Relaxed structures: amorphous Al57Y36Si7 oxide

A learned potential made each cell by melting and quenching, and set its density. DFT then relaxed only the atoms.

A cell of the glass (Al18O49Si2Y12), relaxed in r2SCAN:
81
Lattice="10.1 0 0 0 10.1 0 0 0 10.1" pbc="T T T"
O 7.159 6.441 0.139
Y 6.611 8.99 0.347
O 6.122 3.829 0.487
O 10.008 6.226 0.496
O 3.43 2.766 0.904
Al 5.197 2.391 1.035
O 8.71 9.288 1.016
O 0.137 1.342 1.234
Al 6.712 5.212 1.431
O 3.338 10.064 1.639
O 0.57 4.043 1.864
Si 9.892 5.474 1.94
O 2.786 6.285 1.943
O 8.335 4.917 2.189
Al 9.515 0.074 2.302
Y 1.93 1.913 2.351
O 6.073 9.166 2.522
O 5.477 5.384 2.687
Al 4.674 0.085 2.786
O 5.155 1.794 2.788
Al 3.743 5.321 3.068
O 0.251 6.425 3.168
O 0.868 9.824 3.282
Y 2.286 8.024 3.425
O 8.412 0.171 3.702
O 7.881 7.272 3.834
Al 7.252 8.916 3.834
O 3.139 3.692 3.954
O 0.628 2.434 4.143
O 3.883 9.563 4.232
Y 8.902 3.78 4.329
O 3.815 6.51 4.4
O 6.863 3.919 4.643
Al 9.496 7.028 4.649
Y 6.164 6.074 4.947
Y 5.134 2.754 5.059
Al 1.892 3.124 5.183
Y 10.017 0.528 5.334
O 1.183 7.592 5.306
O 6.39 8.779 5.394
O 9.22 5.532 5.618
Al 4.747 9.397 5.779
O 9.045 8.267 5.922
O 2.214 1.642 6.045
O 9.024 2.495 6.219
O 4.826 4.643 6.173
O 1.456 4.397 6.265
O 4.979 0.923 6.406
Y 3.041 6.093 6.421
O 4.031 8.14 6.785
O 8.192 0.24 6.894
Al 0.402 8.055 6.967
Al 7.54 8.579 7.006
Al 0.1 5.191 7.081
O 6.52 6.734 7.225
O 0.939 9.728 7.3
Si 8.14 1.779 7.408
Al 2.222 0.863 7.597
O 6.662 2.426 7.619
O 1.076 6.596 7.714
Al 5.183 1.292 8.229
Y 5.811 4.578 8.231
Al 5.084 7.644 8.161
O 6.284 9.056 8.231
O 4.287 2.905 8.392
O 9.049 4.94 8.435
O 8.974 8.025 8.436
O 4.126 6.054 8.461
O 3.596 0.323 8.564
O 8.893 1.771 8.848
O 1.542 1.852 8.936
O 1.802 4.418 9.338
Al 2.858 3.042 9.355
Al 8.728 6.491 9.355
Y 10.042 9.954 9.47
Y 10.055 3.334 9.867
Y 2.358 6.509 9.896
O 4.496 8.153 9.883
O 1.738 8.723 9.931
O 5.677 1.023 10.059
Al 3.335 9.469 10.055

A cell of the glass (Al19O49Si2Y11), relaxed in r2SCAN:
81
Lattice="10.0622 0 0 0 10.0622 0 0 0 10.0622" pbc="T T T"
O 3.424 5.293 0.013
O 4.667 2.478 0.185
Y 2.437 3.338 0.165
O 0.739 6.479 0.226
O 1.752 9.72 0.375
Y 2.728 7.39 0.49
Al 9.292 2.544 0.558
Al 6.013 3.329 0.857
Al 5.533 9.818 1.111
O 7.646 2.865 1.239
O 7.94 6.103 1.187
Al 6.546 7.204 1.234
Al 8.879 9.2 1.223
O 7.084 8.885 1.304
O 0.523 3.514 1.387
O 9.163 0.856 1.496
O 3.972 9.14 1.796
Al 2.493 0.092 1.853
O 2.881 1.829 2.043
Y 10.021 5.655 2.219
O 5.791 0.97 2.338
O 9.662 8.062 2.268
O 5.371 3.609 2.539
O 5.486 6.815 2.535
Al 4.522 2.083 2.765
O 2.128 7.121 2.792
Y 7.801 1.617 3.116
O 1.615 9.829 3.39
Al 0.835 8.195 3.477
O 8.49 4.606 3.689
Y 6.363 5.249 3.743
Y 4.028 7.786 3.85
Y 1.72 2.078 4.013
O 1.166 4.298 4.11
O 8.238 9.726 4.245
O 3.964 1.66 4.399
O 9.556 2.105 4.45
O 0.212 7.057 4.712
O 7.234 7.169 4.704
Al 9.624 3.856 4.761
O 5.598 9.23 4.83
O 4.306 5.792 4.883
Si 7.177 8.756 4.999
O 6.637 1.745 5.215
Al 5.134 0.833 5.431
Y 1.928 5.798 5.58
O 2.679 7.949 5.681
O 6.524 4.488 5.877
Y 9.264 0.588 6.159
O 1.429 2.109 6.202
Y 8.718 6.562 6.271
O 9.668 4.549 6.383
Al 4.853 4.916 6.36
O 3.306 4.001 6.475
Al 6.882 2.878 6.559
O 7.68 8.873 6.569
O 4.709 0.418 7.054
O 8.486 2.356 7.092
Si 2.353 2.917 7.247
Al 1.907 8.385 7.196
O 0.65 7.109 7.448
O 0.846 9.775 7.465
O 4.978 6.119 7.606
O 5.654 2.835 7.733
Al 9.738 3.359 7.92
Y 5.162 8.523 7.952
O 1.386 3.865 8.174
O 3.033 2.017 8.399
O 8.325 6.48 8.509
O 3.074 8.176 8.483
Al 4.78 1.566 8.593
Al 9.858 7.222 9.032
Al 0.603 0.111 9.193
O 0.076 1.783 9.18
O 8.91 3.939 9.344
Al 4.91 5.706 9.286
O 5.39 0.079 9.471
O 9.433 8.891 9.588
Al 7.888 5.261 9.687
O 6.226 4.716 9.841
O 5.396 7.303 9.932

A cell of the glass (Al18O49Si2Y12), relaxed in r2SCAN:
81
Lattice="10.1 0 0 0 10.1 0 0 0 10.1" pbc="T T T"
O 4.398 1.719 0.035
Al 9.263 7.406 0.038
O 6.383 4.047 0.198
Y 6.976 1.729 0.415
O 6.052 9.522 0.725
Y 0.456 4.388 0.767
Al 3.477 6.457 0.786
Al 10.048 1.244 1.118
O 8.963 2.791 1.213
Al 6.548 5.733 1.203
O 7.728 7.242 1.191
Al 1.337 8.521 1.171
O 8.559 0.19 1.288
O 2.573 5.065 1.404
O 2.947 8.003 1.501
Y 3.435 2.906 1.578
O 0.191 7.227 1.576
Al 7.477 8.959 1.647
O 4.982 6.413 1.685
O 1.329 2.349 1.788
O 0.988 10.021 1.924
Y 4.529 9.255 2.467
O 7.023 4.725 2.659
O 7.06 2.032 2.835
O 9.746 4.756 2.836
O 3.459 1.016 2.934
Al 8.313 3.467 2.875
Al 1.676 0.907 3.247
Al 9.947 6.491 3.161
O 6.797 9.215 3.286
O 4.33 3.801 3.363
Al 7.6 0.684 3.874
Y 3.477 5.905 3.89
Al 5.97 4.214 4.069
O 9.297 0.829 4.216
O 1.246 6.354 4.248
O 8.873 7.368 4.197
O 3.905 8.07 4.235
O 1.52 2.096 4.589
O 8.478 3.526 4.717
O 5.576 5.815 4.709
O 1.497 9.685 4.73
Y 0.518 4.106 5.053
Y 6.861 7.444 5.137
Y 3.747 2.475 5.163
O 5.817 3.106 5.443
Al 2.983 8.992 5.419
O 6.953 0.614 5.528
O 4.022 0.289 5.643
Al 0.339 0.846 5.559
O 2.765 4.441 5.645
Y 0.129 7.67 5.935
Al 5.563 0.068 6.394
Y 7.64 2.51 6.535
O 0.143 2.297 6.767
O 2.336 8.023 6.809
O 5.794 8.499 6.782
O 0.281 5.449 6.858
O 8.235 6.999 6.858
O 9.905 9.769 6.879
Y 2.705 5.017 7.746
O 7.48 4.416 7.85
Al 8.845 5.625 7.758
O 5.39 0.966 7.885
O 2.796 1.686 7.869
O 4.741 4.367 8.151
Al 1.128 2.167 8.264
Al 9.21 0.061 8.479
O 7.923 1.272 8.536
Al 2.477 8.244 8.569
Si 3.999 0.982 8.731
Si 6.145 4.729 8.806
Y 6.271 8.38 8.87
O 1.463 3.715 9.019
O 3.64 9.495 8.975
O 3.185 6.709 9.155
O 8.465 8.675 9.168
O 6.265 6.274 9.345
O 0.34 1.054 9.421
O 9.36 5.803 9.451
O 0.97 8.322 9.539

A cell of the glass (Al17O48Si3Y11), relaxed in r2SCAN:
79
Lattice="10.0241 0 0 0 10.0241 0 0 0 10.0241" pbc="T T T"
Al 7.815 4.776 0.115
O 2.449 4.333 0.184
O 6.681 9.056 0.543
O 9.413 0.91 0.632
Y 7.296 1.165 0.814
O 2.301 9.132 0.966
O 4.544 0.97 1.051
O 7.191 3.489 1.134
O 8.12 6.098 1.284
O 4.541 6.692 1.279
O 0.916 6.543 1.649
Y 6.429 7.466 1.938
Y 0.906 0.392 2.197
Y 2.261 4.045 2.278
Al 9.506 5.811 2.336
Si 4.192 1.65 2.514
O 2.565 1.897 2.487
O 0.075 4.176 2.535
O 4.762 3.187 2.624
Y 2.723 7.59 2.603
Al 6.604 3.449 2.847
O 6.917 1.635 2.953
O 6.166 5.193 3.55
O 9.517 9.114 3.487
O 3.003 5.472 3.638
O 2.204 9.385 3.7
O 4.653 0.79 3.846
O 9.946 1.597 3.845
O 6.668 8.865 3.813
O 8.678 6.526 3.859
Al 9.618 3.278 3.967
O 7.973 3.791 4.118
O 4.631 7.376 4.098
Al 6.432 0.617 4.311
Al 4.612 5.54 4.272
O 1.06 6.987 4.328
Si 9.703 7.763 4.351
Al 7.518 5.377 4.834
Al 9.496 0.31 4.998
Si 5.809 8.092 4.978
O 0.739 3.857 5.188
Y 3.121 9.991 5.448
O 7.829 0.748 5.488
O 6.557 6.794 5.628
O 4.261 4.826 5.847
O 9.37 8.469 5.787
Y 2.065 5.842 5.898
O 3.044 2.192 6.014
O 5.403 9.272 5.998
O 0.752 0.803 6.244
Al 1.317 2.527 6.212
O 5.929 2.393 6.286
O 2.831 7.944 6.312
Al 4.418 3.189 6.58
O 7.938 5.063 6.565
Al 7.464 1.852 6.884
O 8.98 2.66 7.24
O 0.23 6.097 7.2
Al 9.422 7.676 7.345
Al 9.446 4.374 7.489
Al 6.784 6.179 7.473
O 1.276 3.56 7.687
Al 3.617 7.82 7.837
O 7.804 7.55 7.935
O 5.215 7.034 7.95
O 4.066 3.458 8.295
O 7.481 0.868 8.411
Y 6.275 9.053 8.432
Y 10.014 0.718 8.617
O 2.759 6.485 8.556
O 0.257 8.533 8.586
O 4.004 9.349 8.652
Al 2.465 3.115 8.926
O 6.585 5.167 8.965
O 9.324 4.753 9.249
O 2.128 1.42 9.349
Y 4.442 5.399 9.505
Y 0.869 6.436 9.507
Al 3.277 0.183 10.02

A cell of the glass (Al19O49Si2Y11), relaxed in r2SCAN:
81
Lattice="10.0622 0 0 0 10.0622 0 0 0 10.0622" pbc="T T T"
Al 5.129 5.355 0.431
O 6.732 4.711 0.525
O 0.149 8.19 0.535
Al 1.848 8.908 0.501
O 6.316 0.124 0.605
O 9.781 5.344 0.615
Y 6.948 2.467 0.802
Al 8.084 5.743 0.837
O 3.658 9.482 0.824
Y 8.255 9 0.898
O 8.961 1.406 0.971
O 1.92 3.433 0.983
Si 4.891 0.284 1.374
O 4.686 1.923 1.462
O 2.176 7.657 1.839
Al 3.111 2.562 1.947
O 4.708 5.921 1.999
O 8.073 6.922 2.16
Y 0.179 2.801 2.271
Y 0.481 6.442 2.334
O 8.248 3.787 2.413
O 2.054 1.343 2.609
Y 4.013 7.906 2.814
O 5.028 9.885 2.944
O 8.235 9.277 3.24
O 3.498 3.574 3.36
Al 4.588 4.981 3.482
O 0.925 4.543 3.714
O 7.227 1.883 3.78
Si 7.505 3.536 3.841
Al 7.868 7.624 3.801
O 6.047 4.182 3.879
O 9.988 1.362 4.013
Al 1.565 0.693 4.204
Al 8.422 0.633 4.268
O 3.806 6.339 4.292
O 9.448 6.947 4.439
Y 5.004 1.398 4.647
O 6.332 7.514 4.606
O 1.566 9.035 4.566
Al 2.321 3.476 4.837
O 8.451 4.061 5.041
O 2.74 1.706 5.125
Al 10.055 5.042 5.415
Al 0.65 7.81 5.409
Al 3.161 5.984 5.848
O 1.456 6.295 5.78
O 3.519 4.285 5.947
O 4.943 9.721 5.911
O 8.212 0.26 5.976
O 0.9 3.56 5.95
Al 5.483 8.061 6.045
O 6.098 2.327 6.281
O 4.023 7.12 6.877
O 0.806 0.857 7.009
O 0.028 8.271 6.971
O 9.373 5.398 7.117
Al 9.452 9.865 7.113
Al 0.923 2.592 7.348
Y 7.907 3.754 7.278
O 6.486 8.175 7.477
Y 6.477 0.485 7.675
Y 4.745 3.288 7.72
O 6.296 5.133 7.685
Y 2.717 0.278 8.04
O 2.411 2.815 8.236
O 4.547 1.152 8.331
Al 6.52 6.714 8.415
O 9.693 2.703 8.518
Al 3.441 6.953 8.58
O 8.701 0.002 8.712
Y 0.119 6.706 8.668
O 6.885 2.46 8.787
O 2.223 5.659 8.82
O 2.381 8.28 8.915
O 4.982 6.77 9.437
Al 9.789 1.206 9.488
Al 2.459 4.042 9.509
O 7.887 6.952 9.539
O 1.312 0.463 9.813
O 4.196 4.091 9.79

A cell of the glass (Al18O49Si2Y12), relaxed in r2SCAN:
81
Lattice="10.1 0 0 0 10.1 0 0 0 10.1" pbc="T T T"
Al 9.488 6.967 0.038
Al 7.228 9.478 0.05
O 5.926 8.124 0.064
O 0.36 3.253 0.466
O 8.434 0.693 0.705
O 7.793 2.936 0.833
O 3.565 2.292 0.869
Al 7.793 4.638 1.048
Al 5.373 6.859 1.142
O 2.067 8.998 1.112
Y 4.022 0.194 1.18
O 3.75 6.234 1.229
O 6.209 5.304 1.37
O 6.293 0.07 1.66
O 10.072 6.931 1.737
Y 4.399 4.037 1.82
Y 9.922 9.607 1.87
Al 7.323 1.597 1.987
Y 2.097 7.137 2.35
O 1.155 1.263 2.575
Y 0.528 3.313 2.599
O 8.659 4.796 2.59
O 8.179 8.286 2.642
O 5.378 7.712 2.796
O 6.014 2.586 2.88
O 2.457 4.453 2.919
Al 6.61 8.974 2.946
Al 8.848 6.618 3.133
O 3.811 0.09 3.303
O 8.546 1.125 3.273
Al 2.131 0.361 3.695
O 1.234 8.946 3.814
O 4.928 5.057 4.093
Y 7.004 4.158 4.209
O 7.41 6.376 4.284
Al 4.973 6.872 4.32
Al 3.157 4.987 4.435
O 0.021 6.26 4.352
O 6.572 9.907 4.426
O 3.129 6.76 4.45
Al 8.269 0.234 4.833
Y 4.98 1.188 4.895
O 0.847 3.565 4.882
O 2.541 1.449 5.048
O 8.717 8.677 5.351
Al 10.025 4.96 5.572
Al 7.49 7.429 5.718
Y 0.787 7.947 5.735
Si 1.94 2.758 5.773
O 3.204 3.833 5.788
O 8.544 4.106 5.793
O 5.663 7.507 5.8
O 6.226 2.774 5.865
O 8.723 1.303 6.124
O 0.913 5.775 6.728
O 4.892 0.046 6.77
Al 7.836 2.841 6.886
O 0.672 9.639 7.073
O 1.299 2.347 7.177
O 7.992 6.766 7.221
Al 10.026 1.115 7.473
Y 4.839 4.132 7.485
O 2.803 7.509 7.636
Y 4.9 7.983 7.877
O 6.969 3.988 7.987
Al 1.915 6.031 8.14
Si 4.86 0.718 8.235
O 4.28 2.212 8.249
O 8.858 2.271 8.265
Al 7.286 5.665 8.336
O 5.535 6.018 8.421
O 2.845 4.626 8.59
O 6.264 0.375 8.974
Y 1.614 9.026 8.973
O 3.72 9.892 9.037
O 0.597 0.933 9.311
Y 2.129 2.678 9.324
O 0.897 6.88 9.295
O 8.328 5.671 9.822
O 8.785 8.537 9.942
Al 9.199 2.098 9.955
